Relaxed surfaces of FeNiSb2Ti2 (I-42d)

Miller indices refer to the conventional cell with roughly a = 5.9 Å, c = 11.7 Å. A slab's termination, or an adsorbate's site, needn't be the most stable one. Unless it was free, the lattice is the bulk crystal's, which may come from another functional.

A (110) slab (6 Fe, 6 Ni, 12 Sb and 12 Ti atoms), relaxed in r2SCAN:
36
Lattice="7.1966 0 0 -2.3874 6.789 0 0 0 25.1885" pbc="T T F"
Sb -0.082 2.616 7.21
Sb 2.291 6.034 7.174
Ni 7.133 0.024 7.548
Ti 4.609 4.243 7.516
Ti 2.41 0.923 7.605
Fe 2.459 3.441 7.591
Ti 6.019 0.764 9.448
Ti 1.323 4.246 9.356
Fe 3.582 0.015 9.454
Ni -1.178 3.375 9.459
Sb -1.148 5.887 9.491
Sb 3.67 2.508 9.571
Ti 2.383 0.787 11.525
Sb 0.032 2.527 11.523
Sb 2.432 5.918 11.529
Ni 2.433 3.373 11.585
Ti 4.863 4.261 11.624
Fe -2.354 6.762 11.566
Ti 6.056 0.867 13.564
Fe -1.161 3.367 13.623
Ni 1.239 6.768 13.603
Sb 3.626 2.524 13.66
Ti 1.189 4.182 13.664
Sb -1.161 5.922 13.666
Sb 2.477 5.903 15.617
Sb 0.045 2.492 15.697
Fe 2.388 3.41 15.735
Ti 4.826 4.159 15.741
Ni -2.372 6.77 15.73
Ti 2.517 0.852 15.832
Fe 3.653 0.046 17.597
Ni 5.939 3.419 17.64
Ti 1.217 4.317 17.584
Ti 5.803 0.849 17.673
Sb 3.485 2.64 18.014
Sb -1.276 6.011 17.978

A (102) slab (10 Fe, 10 Ni, 20 Sb and 20 Ti atoms), relaxed in r2SCAN:
60
Lattice="5.8829 0 0 0 16.6247 0 0 0 23.1011" pbc="T T F"
Sb 1.447 0.009 7.223
Sb 1.317 4.192 7.178
Sb 1.305 8.288 7.198
Sb 1.411 12.447 7.232
Ni 2.902 2.134 7.51
Ti 4.259 4.301 7.514
Ni 2.927 14.543 7.526
Ti 4.489 0.022 7.552
Fe 2.929 6.221 7.616
Ti 4.235 8.297 7.561
Fe 2.913 10.339 7.645
Ti 4.417 12.38 7.589
Fe 5.828 0.018 9.391
Ti 1.522 2.066 9.434
Ti 1.637 6.244 9.439
Ti 1.601 10.386 9.368
Ti 1.456 14.509 9.391
Sb 4.467 2.125 9.46
Ni 0.014 4.179 9.454
Ni 0.042 8.291 9.512
Fe 5.866 12.475 9.458
Sb 4.469 14.532 9.476
Sb 4.493 6.256 9.572
Sb 4.515 10.355 9.564
Sb 1.489 0.004 11.494
Ti 4.418 0.045 11.452
Fe 2.983 2.084 11.488
Ni 2.977 14.553 11.503
Sb 1.481 4.152 11.551
Ti 4.361 4.152 11.551
Fe 2.983 6.221 11.613
Sb 1.489 8.301 11.608
Ti 4.418 8.26 11.649
Ni 2.977 10.377 11.598
Sb 1.5 12.465 11.551
Ti 4.484 12.465 11.551
Sb 4.493 2.049 13.529
Sb 4.515 14.575 13.537
Ni 0.042 0.013 13.589
Ni 0.014 4.126 13.647
Sb 4.467 6.18 13.641
Sb 4.469 10.398 13.625
Fe 5.866 12.455 13.644
Ti 1.637 2.061 13.662
Ti 1.522 6.239 13.667
Fe 5.828 8.287 13.71
Ti 1.456 10.421 13.71
Ti 1.601 14.544 13.733
Ti 4.235 0.008 15.54
Fe 2.929 2.084 15.485
Ti 4.489 8.283 15.549
Ti 4.417 12.549 15.512
Fe 2.913 14.591 15.456
Ti 4.259 4.004 15.587
Ni 2.902 6.171 15.591
Ni 2.927 10.386 15.575
Sb 1.305 0.017 15.903
Sb 1.317 4.112 15.923
Sb 1.447 8.295 15.878
Sb 1.411 12.482 15.869

A (112) slab (8 Fe, 8 Ni, 16 Sb and 16 Ti atoms), relaxed in r2SCAN with the first 24 atoms held:
48
Lattice="7.1966 0 0 0 8.3197 0 0 0 26.6182" pbc="T T F"
Sb 1.19 2.081 10.744
Sb 4.787 4.161 10.747
Sb 1.189 6.238 10.747
Sb 4.789 8.318 10.744
Fe 2.387 0 11.594
Fe 5.986 2.08 11.594
Ni 2.387 4.16 11.594
Ni 5.986 6.24 11.594
Ti 0.013 0.044 12.407
Ti 3.611 2.035 12.407
Ti 7.158 4.115 12.479
Ti 3.56 6.284 12.479
Sb 2.382 0.001 14.141
Sb 5.981 2.079 14.141
Sb 2.384 4.158 14.139
Sb 5.982 6.241 14.139
Ni 7.179 0 14.989
Ni 3.581 2.08 14.989
Fe 7.179 4.16 14.989
Fe 3.581 6.24 14.989
Ti 4.805 4.204 15.801
Ti 1.207 6.195 15.801
Ti 1.155 2.124 15.874
Ti 4.753 8.275 15.874
Sb 3.59 2.088 7.446
Sb 7.186 4.169 7.444
Sb 3.588 6.231 7.444
Sb 7.188 8.311 7.446
Ni 1.19 2.084 8.224
Fe 4.787 4.167 8.2
Fe 1.189 6.233 8.2
Ni 4.789 8.315 8.224
Ti 2.402 4.194 9.003
Ti 6 6.205 9.003
Ti 5.973 2.118 9.054
Ti 2.375 8.282 9.054
Sb 3.609 2.086 17.549
Sb 0.011 8.314 17.549
Sb 7.144 4.174 17.556
Sb 3.546 6.225 17.556
Fe 1.196 2.104 18.348
Fe 4.795 8.296 18.348
Ni 4.759 4.172 18.412
Ni 1.161 6.227 18.412
Ti 2.428 0.066 19.113
Ti 6.026 2.014 19.113
Ti 2.32 4.076 19.123
Ti 5.919 6.324 19.123

A (103) slab (8 Fe, 8 Ni, 16 Sb and 16 Ti atoms), relaxed in r2SCAN with the first 18 atoms held:
48
Lattice="5.8829 0 0 -2.9415 10.5998 0 0 0 27.3307" pbc="T T F"
Ti 1.534 1.216 11.425
Sb 4.414 1.216 11.425
Ni 0 3.253 11.833
Ti 1.471 5.344 12.205
Sb 4.412 5.29 12.241
Fe 0 7.329 12.647
Sb -1.473 9.367 13.055
Ti 1.408 9.367 13.055
Fe 2.941 0.805 13.462
Sb 1.471 2.844 13.868
Ti 4.412 2.79 13.904
Ni 2.941 4.88 14.277
Ti -1.408 6.918 14.684
Sb 1.473 6.918 14.684
Ni 2.941 8.956 15.092
Ti 1.471 0.446 15.464
Sb 4.412 0.392 15.5
Fe 0 2.431 15.907
Sb 4.368 2.034 7.25
Ti 1.524 1.942 7.605
Ni 0.021 4.021 7.92
Sb -1.471 6.134 8.03
Ti 1.568 6.083 8.319
Ni 0.062 8.113 8.682
Sb -1.482 10.096 8.9
Ti 1.456 10.306 8.95
Fe 2.9 1.604 9.393
Ti 4.379 3.691 9.754
Sb 1.508 3.658 9.854
Fe 2.905 5.708 10.187
Ti -1.43 7.675 10.611
Sb 1.517 7.771 10.64
Ni 2.952 9.799 10.999
Sb 4.439 4.434 16.298
Ti 1.416 4.525 16.342
Fe -0.07 6.477 16.717
Sb -1.429 8.581 17.096
Ti 1.535 8.513 17.257
Ni 2.914 0.038 17.521
Ti 4.526 1.948 17.933
Sb 1.538 2.141 17.929
Ni 2.976 4.137 18.258
Ti -1.501 6.18 18.581
Sb 1.369 6.031 18.906
Fe 2.741 8.218 18.926
Ti -1.832 10.342 19.383
Fe 0.003 1.417 19.804
Sb 1.201 10.143 19.789

A (100) slab (8 Fe, 8 Ni, 16 Sb and 16 Ti atoms), relaxed in r2SCAN:
48
Lattice="5.8829 0 0 0 11.7449 0 0 0 26.4659" pbc="T T F"
Ni 0.047 5.858 7.637
Fe 5.666 0.182 7.73
Sb 1.633 1.576 8.721
Sb 4.353 4.303 8.688
Sb 1.571 7.478 8.673
Sb 4.233 10.11 8.731
Ti 4.584 1.289 8.833
Ti 1.536 4.53 8.937
Ti 4.493 7.272 8.964
Ti 1.24 10.319 8.956
Ni 0.036 2.961 10.307
Fe 2.932 5.878 10.288
Fe 0.008 8.819 10.312
Ni 2.924 11.709 10.328
Ti 1.463 7.336 11.646
Ti 4.369 4.4 11.699
Ti 4.474 10.296 11.723
Ti 1.476 1.467 11.777
Sb 4.423 1.469 11.783
Sb 1.485 4.41 11.801
Sb 4.407 7.346 11.799
Sb 1.47 10.274 11.821
Fe 0.005 0.002 13.25
Fe 2.946 2.934 13.216
Ni 0.002 5.877 13.227
Ni 2.943 8.805 13.239
Sb 4.411 4.407 14.644
Sb 1.482 1.467 14.683
Ti 4.418 1.469 14.689
Ti 1.532 4.385 14.743
Sb 1.465 7.336 14.667
Sb 4.427 10.271 14.665
Ti 4.404 7.345 14.82
Ti 1.427 10.281 14.767
Ni 5.865 2.972 16.138
Fe 2.95 5.862 16.154
Fe 5.873 8.803 16.178
Ni 2.978 11.721 16.159
Ti 4.182 4.362 17.51
Ti 1.551 7.409 17.502
Ti 4.478 10.151 17.529
Ti 1.642 1.647 17.633
Sb 4.574 1.36 17.745
Sb 1.292 4.571 17.735
Sb 4.513 7.203 17.793
Sb 1.412 10.378 17.778
Fe 2.724 2.754 18.736
Ni 2.989 8.823 18.829

A (111) slab (12 Fe, 12 Ni, 24 Sb and 24 Ti atoms), relaxed in r2SCAN with the first 28 atoms held:
72
Lattice="8.3197 0 0 -4.1599 12.4599 0 0 0 26.5068" pbc="T T F"
Ti 4.115 3.472 11.231
Ti 0.044 3.442 11.314
Sb -2.081 9.688 11.271
Sb 2.081 9.687 11.274
Fe 0 11.071 11.763
Ni 4.16 11.071 11.763
Ti 2.124 0.01 12.211
Sb 0.001 6.225 12.251
Sb 4.158 6.225 12.254
Ti 2.035 12.44 12.295
Fe -2.08 7.609 12.743
Ni 2.08 7.609 12.743
Sb 2.081 2.762 13.234
Sb 6.238 2.763 13.232
Ti -0.044 9.008 13.191
Ti 4.204 8.978 13.275
Fe 0 4.147 13.723
Ni 4.16 4.147 13.723
Ti 6.284 5.545 14.172
Sb -0.001 11.76 14.215
Sb 4.161 11.761 14.212
Ti 2.035 5.516 14.255
Ni 2.08 0.685 14.704
Fe 6.24 0.685 14.704
Ti -0.044 2.083 15.152
Ti 4.204 2.054 15.236
Sb -2.079 8.298 15.195
Sb 2.079 8.299 15.192
Sb 2.061 11.139 7.368
Sb -2.073 11.219 7.43
Ni 4.183 0.012 7.985
Fe 4.111 12.436 7.989
Ti 6.323 1.349 8.43
Sb 4.148 7.67 8.438
Ti 2.019 1.442 8.543
Sb -0.004 7.655 8.457
Fe 2.053 9.022 8.799
Ni -2.082 9.053 8.823
Sb 2.075 4.142 9.218
Sb 6.237 4.105 9.197
Ti 0.046 10.409 9.319
Ti 4.107 10.461 9.254
Ni -0.007 5.527 9.823
Fe 4.155 5.557 9.804
Ti 2.117 6.865 10.23
Sb 4.17 0.708 10.347
Ti -2.125 6.85 10.277
Sb -0.005 0.7 10.374
Fe 2.087 2.038 10.78
Ni 6.241 2.057 10.8
Ni -0.005 9.666 15.694
Fe 4.161 9.655 15.681
Sb -0.019 4.835 16.199
Sb 4.169 4.881 16.173
Ti 2.134 11.083 16.176
Ti -2.161 11.068 16.253
Fe 2.052 6.204 16.633
Ni -2.067 6.224 16.683
Sb 2.068 1.493 17.088
Ti 0.06 7.559 17.146
Ti 4.109 7.62 17.097
Sb 6.27 1.398 17.152
Fe 4.189 2.762 17.594
Ni -0.01 2.777 17.663
Ti 6.16 4.096 18.045
Ti 2.141 4.218 18.015
Sb -0.021 10.249 18.266
Sb 4.154 10.171 18.282
Ni 2.09 11.735 18.442
Fe -2.149 11.87 18.452
Ti 4.081 0.706 18.836
Ti 0.14 0.507 18.87

A (001) slab (4 Fe, 4 Ni, 8 Sb and 8 Ti atoms), relaxed in r2SCAN with the first 10 atoms held:
24
Lattice="5.8829 0 0 0 5.8829 0 0 0 26.4449" pbc="T T F"
Sb 1.473 1.471 11.754
Ti 4.475 1.471 11.754
Ti 1.408 4.412 11.754
Sb 4.41 4.412 11.754
Ni 2.941 0 13.222
Fe 0 2.941 13.222
Ti 1.471 1.534 14.691
Sb 4.412 1.469 14.691
Ti 4.412 4.349 14.691
Sb 1.471 4.414 14.691
Ni 0 2.941 7.676
Sb 4.31 1.409 8.71
Sb 1.573 4.474 8.71
Ti 1.39 1.405 8.912
Ti 4.493 4.478 8.912
Fe 0 0 10.292
Ni 2.941 2.941 10.298
Ni 0 0 16.146
Fe 2.941 2.941 16.128
Ti 4.173 1.323 17.539
Ti 1.71 4.56 17.539
Sb 1.305 1.625 17.725
Sb 4.578 4.258 17.725
Fe 2.941 0 18.749

A (101) slab (4 Fe, 4 Ni, 8 Sb and 8 Ti atoms), relaxed in r2SCAN with the first 9 atoms held:
24
Lattice="5.8829 0 0 -2.9415 6.568 0 0 0 24.5643" pbc="T T F"
Ni 0 5.251 10.639
Sb -1.469 3.279 11.297
Ti 1.534 3.279 11.297
Ni 0 1.308 11.954
Sb 1.471 5.905 12.61
Ti -1.471 5.876 12.668
Fe 2.941 3.933 13.269
Sb 1.469 1.962 13.927
Ti 4.349 1.962 13.927
Sb 4.187 1.997 7.196
Ti 1.313 2.071 7.627
Fe 5.791 0.157 8.178
Sb 1.38 4.666 8.567
Ti -1.59 4.498 8.667
Fe 2.869 2.688 9.348
Ti 4.49 0.709 9.846
Sb 1.52 0.629 10.023
Fe -0.075 6.538 14.582
Ti 1.479 4.647 15.166
Sb -1.453 4.473 15.293
Ni -0.008 2.51 15.805
Ti 1.478 0.513 16.352
Sb 4.252 0.733 16.725
Ni 2.839 5.357 17

A (213) slab (10 Fe, 10 Ni, 20 Sb and 20 Ti atoms), relaxed in r2SCAN with the first 22 atoms held:
60
Lattice="7.1966 0 0 2.4046 12.933 0 0 0 25.5731" pbc="T T F"
Fe 3.598 10.035 10.9
Ti 4.822 7.858 11.15
Sb 3.593 1.337 11.174
Ni 7.197 12.042 11.446
Sb 7.193 3.345 11.717
Ti 8.42 9.779 11.672
Ni 1.194 1.116 11.992
Sb 3.595 5.355 12.264
Ti 4.771 11.767 12.288
Fe 4.792 3.123 12.538
Sb 7.191 7.361 12.812
Ti 5.964 0.927 12.857
Fe 1.194 5.13 13.084
Ti 2.417 2.953 13.333
Sb 3.593 9.365 13.357
Ni 4.792 7.137 13.63
Ti 6.016 4.874 13.856
Sb 7.193 11.373 13.901
Ni 8.39 9.144 14.175
Sb 1.19 0.45 14.448
Ti 2.366 6.862 14.472
Fe 4.792 11.151 14.721
Sb 2.44 0.119 7.348
Ni 6.067 10.91 7.818
Sb 5.982 2.159 7.939
Ti 7.2 8.622 8.215
Fe 0.077 0.013 8.262
Sb 2.402 4.16 8.551
Ti 3.564 10.77 8.589
Fe 3.612 1.968 8.71
Sb 5.988 6.225 8.904
Ti 7.198 12.745 8.965
Ni 7.196 3.975 9.264
Ti 1.199 1.674 9.448
Sb 2.47 8.241 9.451
Ni 3.605 6 9.827
Ti 4.8 3.759 10.061
Sb 5.987 10.258 10.165
Fe 7.22 8.074 10.308
Ti 1.187 5.836 10.621
Sb 2.377 12.259 10.671
Sb 4.757 2.463 15.004
Ti 5.941 8.933 15.063
Fe 5.978 0.277 15.251
Sb 1.161 4.413 15.537
Ti 2.439 10.979 15.559
Ni 2.373 2.236 15.833
Ti 3.613 0.005 16.038
Sb 4.8 6.369 16.016
Ni 5.975 4.193 16.377
Ti 7.108 1.918 16.593
Sb 8.368 8.494 16.726
Fe 2.402 6.219 16.841
Ti 3.519 4.082 17.102
Fe 5.888 8.172 17.287
Sb 4.925 10.53 17.265
Ti 7.23 6.045 17.562
Sb 8.38 12.515 17.737
Ni 2.482 10.326 17.793
Ti 3.711 7.898 18.016

A (105) slab (20 Fe, 20 Ni, 40 Sb and 40 Ti atoms), relaxed in r2SCAN:
120
Lattice="5.8829 0 0 0 31.6728 0 0 0 25.6076" pbc="T T F"
Sb 1.404 5.168 7.327
Ti 4.456 5.13 7.612
Fe 0.112 0.78 7.787
Fe 3.044 16.462 7.816
Sb 1.381 27.663 7.767
Sb 4.428 11.685 7.855
Ti 4.446 27.55 8.068
Ti 1.615 11.55 8.169
Sb 1.288 18.298 8.169
Sb 4.222 2.443 8.344
Ni 2.949 7.016 8.343
Ni 5.835 23.128 8.304
Ti 1.225 2.383 8.488
Ti 4.14 18.009 8.542
Ni 0.161 13.45 8.827
Sb 4.228 24.896 8.834
Ni 3.02 29.409 8.786
Sb 1.44 8.92 8.987
Ti 1.3 25.041 8.98
Ti 4.376 9.097 9.074
Fe 5.719 4.369 9.311
Fe 2.844 20.031 9.39
Sb 4.583 15.361 9.487
Ti 1.682 15.557 9.546
Sb 1.561 31.318 9.481
Ti 4.557 31.425 9.541
Fe 5.817 26.759 9.805
Fe 2.955 10.838 9.897
Sb 1.498 22.102 9.906
Ti 1.436 6.195 10.114
Ti 4.448 22.075 10.112
Sb 4.393 6.301 10.209
Ni 0.063 17.369 10.309
Ni 2.915 1.607 10.375
Ti 1.405 28.664 10.582
Sb 1.59 12.814 10.724
Ti 4.449 12.759 10.655
Sb 4.422 28.698 10.674
Ni 2.893 24.048 10.848
Ni 5.866 8.183 10.968
Ti 1.631 19.372 10.953
Ti 4.353 3.559 11.142
Sb 4.553 19.349 11.111
Sb 1.425 3.524 11.186
Fe 3.046 14.713 11.449
Fe 0.004 30.591 11.421
Ti 4.429 25.926 11.675
Sb 1.439 25.952 11.716
Ti 1.547 10.045 11.793
Sb 4.444 10.087 11.855
Fe 5.866 21.367 11.898
Fe 2.887 5.418 12.031
Ti 1.454 0.736 12.24
Sb 1.561 16.636 12.24
Ti 4.498 16.563 12.21
Sb 4.397 0.799 12.271
Ni 2.915 27.844 12.514
Ni 0.094 11.987 12.582
Ti 1.383 23.187 12.683
Sb 1.44 7.318 12.846
Sb 4.382 23.227 12.761
Ti 4.324 7.358 12.924
Ni 3.035 18.558 13.025
Ni 5.856 2.701 13.093
Sb 1.456 29.746 13.337
Sb 4.503 13.909 13.368
Ti 1.557 13.982 13.397
Ti 4.395 29.809 13.367
Fe 5.828 25.127 13.577
Fe 2.924 9.178 13.71
Sb 1.503 20.459 13.753
Ti 4.488 20.5 13.814
Ti 1.488 4.619 13.932
Sb 4.381 4.593 13.892
Fe 0.104 15.832 14.158
Fe 2.946 31.627 14.187
Sb 4.366 27.021 14.422
Sb 1.611 11.196 14.496
Ti 1.412 26.986 14.466
Ni 2.925 22.363 14.64
Ti 4.572 11.173 14.654
Ni 5.835 6.497 14.759
Sb 1.48 1.847 14.934
Sb 4.532 17.731 14.884
Ti 4.346 1.881 15.025
Ti 1.507 17.787 14.953
Ni 5.856 28.938 15.233
Ni 3.005 13.176 15.299
Sb 1.451 24.244 15.399
Ti 1.506 8.47 15.496
Ti 4.378 24.35 15.494
Sb 4.44 8.444 15.701
Fe 0.014 19.707 15.71
Fe 2.876 3.787 15.803
Ti 4.623 14.989 16.061
Sb 1.641 15.184 16.121
Ti 1.615 30.793 16.067
Sb 4.502 30.9 16.127
Fe 5.785 10.514 16.217
Fe 2.777 26.176 16.297
Ti 1.435 21.448 16.534
Ti 4.241 5.504 16.627
Sb 4.382 21.625 16.621
Ni 0.079 1.136 16.822
Sb 1.287 5.649 16.774
Ni 3.102 17.096 16.781
Ti 1.199 12.536 17.066
Ti 4.166 28.162 17.119
Ni 2.894 7.417 17.303
Ni 0.007 23.529 17.264
Sb 1.281 28.102 17.264
Sb 4.229 12.247 17.439
Ti 4.556 18.995 17.438
Ti 1.504 2.995 17.539
Sb 4.323 2.882 17.84
Fe 0.102 14.083 17.791
Sb 1.486 18.86 17.752
Fe 3.054 29.765 17.821
Ti 1.515 25.415 17.995
Sb 4.346 25.377 18.281

A (103) slab (16 Fe, 16 Ni, 32 Sb and 32 Ti atoms), relaxed in r2SCAN:
96
Lattice="5.8829 0 0 0 21.1996 0 0 0 27.737" pbc="T T F"
Sb 4.16 9.374 7.213
Ti 1.156 9.347 7.598
Fe 2.785 0.847 8.011
Sb 1.299 2.922 8.01
Fe 0.017 11.246 7.97
Sb 4.381 13.432 8.023
Ti 1.516 13.32 8.345
Ti 4.263 2.706 8.403
Ni 2.905 4.84 8.69
Ni 0.024 15.409 8.727
Sb 4.428 17.508 8.823
Sb 1.46 6.882 8.936
Ti 4.486 6.984 9.036
Ti 1.599 17.474 9.122
Ni 0.1 19.464 9.442
Ni 2.929 8.916 9.451
Ti 1.582 0.538 9.714
Ti 4.509 11.001 9.713
Sb 4.521 0.277 9.765
Sb 1.553 10.962 9.913
Fe 5.802 2.468 10.205
Fe 2.937 13.024 10.209
Ti 4.412 15.044 10.549
Ti 1.397 4.449 10.568
Sb 4.414 4.516 10.63
Sb 1.538 15.043 10.654
Fe 5.84 6.538 11.006
Fe 2.928 17.111 10.983
Ti 4.475 19.055 11.391
Sb 1.549 19.18 11.422
Ti 1.475 8.471 11.484
Sb 4.415 8.569 11.468
Ni 2.996 21.195 11.817
Ni 0.032 10.57 11.885
Sb 1.471 2.02 12.219
Ti 4.462 2.024 12.201
Sb 4.448 12.608 12.239
Ti 1.561 12.62 12.285
Ni 2.923 4.066 12.642
Ni 0.034 14.647 12.663
Ti 4.387 6.156 13.038
Sb 4.44 16.68 13.025
Ti 1.489 16.759 13.014
Sb 1.449 6.091 13.058
Fe 0.044 18.723 13.432
Fe 2.947 8.121 13.48
Ti 1.441 20.773 13.835
Sb 4.449 20.768 13.829
Sb 1.507 10.175 13.908
Ti 4.383 10.169 13.902
Fe 0.006 1.622 14.257
Fe 2.986 12.219 14.305
Ti 1.446 3.587 14.699
Sb 4.391 3.652 14.679
Ti 4.431 14.183 14.723
Sb 1.499 14.262 14.712
Ni 5.864 5.677 15.095
Ni 2.975 16.296 15.074
Ti 1.521 7.719 15.536
Sb 4.412 7.723 15.518
Sb 1.506 18.334 15.498
Ti 4.502 18.322 15.452
Ni 0.054 9.748 15.92
Ni 2.974 20.372 15.852
Sb 1.473 1.174 16.269
Ti 4.417 1.272 16.253
Sb 4.49 11.763 16.315
Ti 1.534 11.887 16.346
Fe 2.899 3.204 16.731
Fe 5.869 13.831 16.754
Sb 1.472 5.227 17.107
Sb 4.479 15.9 17.083
Ti 4.338 5.294 17.169
Ti 1.47 15.899 17.188
Fe 2.86 7.275 17.532
Fe 5.879 17.919 17.528
Sb 4.495 19.981 17.824
Ti 4.523 9.205 18.023
Sb 1.579 9.466 17.972
Ti 1.568 19.941 18.024
Ni 5.87 0.827 18.286
Ni 3.041 11.478 18.295
Ti 4.54 13.468 18.615
Ti 1.544 2.759 18.701
Sb 4.402 2.861 18.801
Sb 1.487 13.434 18.914
Ni 5.846 4.903 19.047
Ni 2.965 15.534 19.01
Ti 1.321 7.037 19.334
Ti 4.457 17.623 19.392
Sb 4.24 6.821 19.727
Fe 5.727 8.896 19.726
Sb 1.44 17.51 19.714
Fe 2.958 19.696 19.767
Ti 4.097 0.396 20.139
Sb 1.219 0.369 20.524

A (103) slab (8 Fe, 8 Ni, 16 Sb and 16 Ti atoms), relaxed in r2SCAN with the first 18 atoms held:
48
Lattice="5.8829 0 0 -2.9415 10.5998 0 0 0 27.3296" pbc="T T F"
Sb -1.471 8.546 11.423
Ti 1.471 8.492 11.459
Ni 0 10.582 11.831
Sb 1.473 2.02 12.239
Ti 4.475 2.02 12.239
Ni 2.941 4.058 12.646
Ti -1.471 6.148 13.019
Sb 1.471 6.094 13.055
Fe 2.941 8.134 13.461
Ti -1.534 10.171 13.868
Sb 1.469 10.171 13.868
Fe 0 1.609 14.276
Ti 1.471 3.595 14.718
Sb 4.412 3.649 14.682
Ni 0 5.685 15.091
Sb -1.469 7.723 15.498
Ti 1.534 7.723 15.498
Ni 0 9.76 15.906
Sb -1.731 9.368 7.193
Ti 1.139 9.334 7.585
Fe 2.938 0.652 7.944
Sb 1.435 2.85 8.021
Ti 4.446 2.755 8.324
Ni 2.968 4.837 8.688
Sb 1.482 6.861 8.917
Ti -1.379 6.973 9.014
Ni 2.918 8.918 9.424
Ti 1.559 0.411 9.689
Sb 4.487 0.375 9.872
Fe -0.032 2.45 10.198
Ti 1.434 4.439 10.56
Sb 4.451 4.487 10.626
Fe -0.025 6.527 10.994
Sb 1.498 1.16 16.284
Ti 4.424 1.284 16.308
Fe 2.878 3.224 16.73
Sb 1.477 5.288 17.11
Ti 4.352 5.289 17.179
Fe 2.903 7.332 17.504
Sb 1.534 9.469 17.933
Ti -1.434 9.196 17.987
Ni 0.061 0.859 18.259
Ti 1.527 2.844 18.588
Sb 4.35 2.779 18.899
Ni -0.117 4.905 19.013
Ti 1.217 7.091 19.367
Sb -1.708 6.834 19.748
Fe -0.009 8.751 19.794

A (101) slab (8 Fe, 8 Ni, 16 Sb and 16 Ti atoms), relaxed in r2SCAN:
48
Lattice="5.8829 0 0 0 13.1359 0 0 0 25.22" pbc="T T F"
Sb 1.378 9.888 7.296
Ti 4.402 10.015 7.617
Ni 5.845 1.29 8.176
Ni 2.892 7.961 8.175
Sb 1.419 5.859 8.507
Sb 4.283 12.574 8.528
Ti 4.41 5.91 8.845
Ti 1.391 12.427 8.775
Fe 5.759 10.564 9.338
Fe 3.033 4.037 9.472
Sb 1.548 2.026 9.884
Ti 1.419 8.484 9.943
Ti 4.406 1.943 10.026
Sb 4.436 8.532 10.046
Fe 0.015 6.588 10.628
Fe 2.917 13.116 10.635
Ti 1.64 4.638 11.17
Ti 4.375 11.235 11.21
Sb 1.45 11.128 11.312
Sb 4.561 4.572 11.359
Ni 0.099 2.583 11.938
Ni 2.93 9.184 11.961
Ti 1.551 0.65 12.567
Sb 4.438 0.655 12.611
Sb 1.496 7.202 12.609
Ti 4.493 7.207 12.653
Ni 3.041 5.274 13.282
Ni 5.872 11.809 13.258
Sb 1.62 3.285 13.861
Sb 4.391 9.865 13.908
Ti 4.581 3.22 14.049
Ti 1.433 9.758 14.01
Fe 2.956 1.27 14.592
Fe 5.858 7.877 14.585
Ti 1.465 5.914 15.194
Sb 1.494 12.461 15.174
Sb 4.489 5.831 15.336
Ti 4.361 12.509 15.277
Fe 0.091 3.82 15.748
Fe 2.818 10.429 15.882
Ti 1.468 1.948 16.375
Ti 4.333 8.566 16.445
Sb 4.36 1.999 16.713
Sb 1.342 8.419 16.692
Ni 2.904 6.567 17.044
Ni 5.833 13.032 17.045
Ti 1.46 10.978 17.603
Sb 4.319 11.105 17.924

A (110) slab (10 Fe, 10 Ni, 20 Sb and 20 Ti atoms), relaxed in r2SCAN with the first 24 atoms held:
60
Lattice="7.1966 0 0 -2.3874 6.789 0 0 0 33.5083" pbc="T T F"
Ni 3.598 0 13.634
Ti 6.024 0.885 13.59
Sb 3.602 2.545 13.633
Fe -1.194 3.394 13.634
Sb -1.189 5.942 13.636
Ti 1.181 4.207 13.679
Ni 0 0 15.714
Sb 0.003 2.545 15.716
Fe 2.405 3.394 15.714
Ti 4.779 4.207 15.67
Sb 2.41 5.942 15.713
Ti 2.426 0.885 15.759
Ti 1.232 4.279 17.75
Fe 3.598 0 17.794
Ti 5.973 0.812 17.839
Sb 3.603 2.547 17.796
Ni -1.194 3.394 17.794
Sb -1.19 5.939 17.793
Ti 2.375 0.812 19.83
Fe 0 0 19.874
Sb 0.005 2.547 19.873
Ni 2.405 3.394 19.874
Ti 4.831 4.279 19.918
Sb 2.408 5.939 19.875
Sb -0.117 2.645 7.212
Sb 2.256 6.065 7.177
Ni 7.098 0.054 7.548
Ti 4.572 4.274 7.514
Ti 2.375 0.953 7.603
Fe 2.427 3.469 7.587
Ti 1.287 4.277 9.36
Fe 3.547 0.044 9.46
Ti 5.986 0.793 9.453
Ni 5.985 3.404 9.462
Sb -1.182 5.916 9.487
Sb 3.635 2.537 9.567
Ti 2.352 0.815 11.52
Sb -0.003 2.554 11.534
Sb 2.399 5.949 11.54
Ni 2.399 3.403 11.579
Ti 4.828 4.29 11.61
Fe -2.387 6.788 11.558
Ni 3.593 0.008 21.93
Ti 6.021 0.895 21.898
Sb 3.593 2.554 21.968
Fe -1.193 3.394 21.95
Ti 1.158 4.209 21.988
Sb -1.196 5.948 21.974
Sb 2.442 5.932 23.942
Ni 7.179 0.009 24.046
Sb 0.012 2.521 24.022
Fe 2.354 3.438 24.049
Ti 2.481 0.883 24.148
Ti 4.792 4.187 24.056
Fe 3.621 0.075 25.922
Ti 1.181 4.347 25.905
Ti 5.766 0.879 25.994
Ni 5.904 3.449 25.96
Sb 3.45 2.67 26.331
Sb -1.31 6.04 26.296
